Relaxed structures: AlN/Al0.125Ga0.875N on Al0.125Ga0.875N(0001)

Each layer is strained to the substrate's lattice, and an alloy is one quasirandom cell.

A superlattice of the two layers (Al28Ga20N48), relaxed in r2SCAN:
96
Lattice="6.344 0 0 -3.172 5.4941 0 0 0 30.1827" pbc="T T T"
N 1.584 0.918 0.65
N 4.76 0.918 0.65
N 0 3.659 0.593
N 3.172 3.662 0.657
Al 0 1.838 1.196
Al 3.172 1.831 1.201
Al -1.58 4.576 1.19
Al 1.58 4.576 1.19
N 0 1.835 3.089
N 3.172 1.831 3.092
N -1.582 4.577 3.085
N 1.582 4.577 3.085
Al 3.172 3.664 3.649
Al 1.586 0.915 3.652
Al 4.758 0.915 3.652
Al 0 3.663 3.656
N 1.585 0.915 5.545
N 4.759 0.915 5.545
N 0 3.663 5.547
N 3.172 3.664 5.543
Al 0 1.831 6.109
Al 3.172 1.832 6.108
Al -1.587 4.578 6.109
Al 1.586 4.578 6.109
N 0 1.831 8.001
N 3.172 1.832 8.001
N -1.587 4.578 8.002
N 1.587 4.578 8.002
Al 1.586 0.916 8.565
Al 4.758 0.916 8.565
Al 0 3.663 8.564
Al 3.172 3.662 8.567
N 1.587 0.915 10.457
N 4.757 0.915 10.457
N 0 3.663 10.456
N 3.172 3.662 10.461
Al 0 1.831 11.018
Al 3.172 1.83 11.025
Al -1.585 4.579 11.022
Al 1.585 4.579 11.022
N 0 1.83 12.907
N 3.172 1.828 12.918
N -1.584 4.58 12.914
N 1.584 4.58 12.914
Al 1.582 0.916 13.479
Al 4.762 0.916 13.479
Al 0 3.659 13.475
Al 3.172 3.664 13.469
N 1.548 0.934 15.376
N 4.796 0.934 15.376
N 0 3.621 15.367
N 3.172 3.665 15.356
Al 0 1.834 15.989
Ga 3.172 1.83 15.982
Ga -1.582 4.576 15.991
Ga 1.582 4.577 15.991
N 3.172 1.832 17.936
N 0 1.873 17.899
N -1.551 4.558 17.956
N 1.551 4.558 17.956
Ga 1.579 0.918 18.547
Ga 4.765 0.918 18.547
Al 0 3.656 18.544
Ga 3.172 3.665 18.557
N 1.584 0.916 20.509
N 4.76 0.916 20.509
N 0 3.659 20.451
N 3.172 3.662 20.518
Ga 0 1.838 21.128
Ga 3.172 1.828 21.136
Ga -1.577 4.575 21.125
Ga 1.577 4.575 21.125
N 0 1.834 23.089
N 3.172 1.828 23.103
N -1.58 4.579 23.093
N 1.58 4.579 23.093
Ga 1.581 0.916 23.729
Ga 4.763 0.916 23.729
Ga 0 3.66 23.732
Ga 3.172 3.665 23.714
N 1.548 0.935 25.701
N 4.796 0.935 25.701
N 0 3.623 25.696
N 3.172 3.667 25.677
Al 0 1.835 26.306
Ga 3.172 1.831 26.294
Ga -1.582 4.578 26.309
Ga 1.583 4.578 26.309
N 0 1.875 28.216
N 3.172 1.833 28.25
N -1.551 4.56 28.275
N 1.551 4.56 28.275
Ga 1.579 0.921 28.866
Ga 4.765 0.921 28.866
Al 0 3.657 28.864
Ga 3.172 3.665 28.878

A superlattice of the two layers (Al27Ga21N48), relaxed in r2SCAN:
96
Lattice="6.344 0 0 -3.172 5.4941 0 0 0 30.1827" pbc="T T T"
N 0 1.834 0.646
N 3.172 1.83 0.648
N -1.583 4.577 0.642
N 1.583 4.577 0.642
Al 1.586 0.915 1.197
Al 4.758 0.915 1.197
Al 0 3.663 1.202
Al 3.172 3.663 1.194
N 1.585 0.915 3.09
N 4.759 0.915 3.09
N 0 3.663 3.094
N 3.172 3.663 3.089
Al 0 1.83 3.655
Al 3.172 1.831 3.653
Al -1.587 4.578 3.655
Al 1.587 4.578 3.655
N 0 1.831 5.547
N 3.172 1.831 5.545
N -1.586 4.578 5.547
N 1.586 4.578 5.547
Al 1.586 0.915 6.11
Al 4.758 0.915 6.11
Al 0 3.662 6.11
Al 3.172 3.662 6.11
N 1.586 0.916 8.002
N 4.758 0.916 8.002
N 0 3.662 8.002
N 3.172 3.662 8.001
Al 0 1.831 8.566
Al 3.172 1.831 8.567
Al -1.586 4.578 8.565
Al 1.586 4.578 8.565
N 0 1.831 10.456
N 3.172 1.831 10.46
N -1.586 4.578 10.456
N 1.586 4.578 10.456
Al 1.585 0.914 11.021
Al 4.759 0.914 11.021
Al 0 3.662 11.018
Al 3.172 3.664 11.021
N 1.584 0.914 12.912
N 4.76 0.914 12.912
N 0 3.663 12.905
N 3.172 3.665 12.912
Al 0 1.834 13.475
Al 3.172 1.831 13.464
Al -1.583 4.576 13.474
Al 1.583 4.576 13.474
N 3.172 1.832 15.349
N 0 1.872 15.368
N -1.551 4.558 15.369
N 1.551 4.558 15.369
Ga 1.585 0.915 15.982
Ga 4.759 0.915 15.982
Al 0 3.663 15.978
Ga 3.172 3.664 15.984
N 1.586 0.916 17.94
N 4.758 0.916 17.94
N 0 3.663 17.882
N 3.172 3.663 17.944
Ga 0 1.839 18.55
Ga 3.172 1.83 18.565
Ga -1.578 4.575 18.554
Ga 1.578 4.575 18.554
N 0 1.835 20.509
N 3.172 1.829 20.528
N -1.581 4.579 20.518
N 1.581 4.579 20.518
Ga 1.581 0.917 21.149
Ga 4.763 0.917 21.149
Ga 3.172 3.666 21.137
Ga 0 3.66 21.151
N 1.548 0.935 23.118
N 4.796 0.935 23.118
N 0 3.622 23.113
N 3.172 3.667 23.096
Al 0 1.835 23.722
Ga 3.172 1.831 23.709
Ga -1.582 4.578 23.724
Ga 1.582 4.578 23.724
N 0 1.874 25.63
N 3.172 1.832 25.664
N -1.551 4.56 25.687
N 1.551 4.559 25.687
Ga 1.579 0.92 26.275
Ga 4.765 0.92 26.275
Al 0 3.657 26.275
Ga 3.172 3.665 26.285
N 1.583 0.917 28.236
N 4.761 0.917 28.236
N 0 3.659 28.18
N 3.172 3.663 28.243
Ga 0 1.839 28.861
Ga 3.172 1.83 28.864
Ga -1.578 4.575 28.854
Ga 1.578 4.575 28.853
